Relaxed point defects in Cd2IrRh4SiB2 (P4/mbm)

Each is one defect in a periodic cell, named by the atoms that it adds and removes. Nearby atoms may have rearranged, and its site needn't be the most stable one. Unless it was free, the lattice is the bulk crystal's, which may come from another functional.

One interstitial H atom (B12Cd12HIr6Rh24Si6), relaxed in r2SCAN with the lattice free:
61
Lattice="0 0 8.6503 9.5126 0.0019 0 0.0019 9.4993 0" pbc="T T T"
Ir 4.766 0.026 1.437
Rh 7.543 0.663 1.437
Rh 0.657 2.016 1.437
Rh 5.493 2.758 1.437
H 3.847 2.887 1.437
Rh 2.743 4.117 1.437
Ir 0.007 4.778 1.437
Rh 6.751 5.419 1.437
Rh 4.112 6.754 1.437
Rh 8.863 7.526 1.437
Rh 2.004 8.854 1.437
Si 0.003 0.011 2.881
B 5.959 1.182 2.891
Cd 2.994 1.632 2.929
Cd 7.844 3.069 2.888
B 1.175 3.576 2.893
Si 4.788 4.802 2.92
B 8.34 5.951 2.877
Cd 1.705 6.467 2.882
Cd 6.466 7.821 2.878
B 3.588 8.329 2.878
Ir 4.764 0.016 4.321
Rh 7.522 0.672 4.323
Rh 0.647 2.004 4.329
Rh 5.428 2.778 4.316
Rh 2.774 4.103 4.313
Ir 0.016 4.77 4.322
Rh 6.774 5.426 4.321
Rh 4.109 6.761 4.321
Rh 8.864 7.526 4.32
Rh 1.999 8.847 4.326
Si 0.007 0.005 5.762
B 5.948 1.2 5.762
Cd 3.072 1.721 5.762
Cd 7.82 3.077 5.762
B 1.195 3.587 5.762
Si 4.769 4.763 5.762
B 8.347 5.958 5.762
Cd 1.715 6.452 5.762
Cd 6.464 7.82 5.762
B 3.575 8.34 5.762
Ir 4.764 0.016 7.202
Rh 7.522 0.672 7.201
Rh 0.647 2.004 7.195
Rh 5.428 2.778 7.207
Rh 2.774 4.103 7.21
Ir 0.016 4.77 7.201
Rh 6.774 5.426 7.203
Rh 4.109 6.761 7.202
Rh 8.864 7.526 7.203
Rh 1.999 8.847 7.198
Si 0.003 0.011 8.642
B 5.959 1.182 8.632
Cd 2.994 1.632 8.594
Cd 7.844 3.069 8.635
B 1.175 3.576 8.63
Si 4.788 4.802 8.603
B 8.34 5.951 8.646
Cd 1.705 6.467 8.642
Cd 6.466 7.821 8.645
B 3.588 8.329 8.646
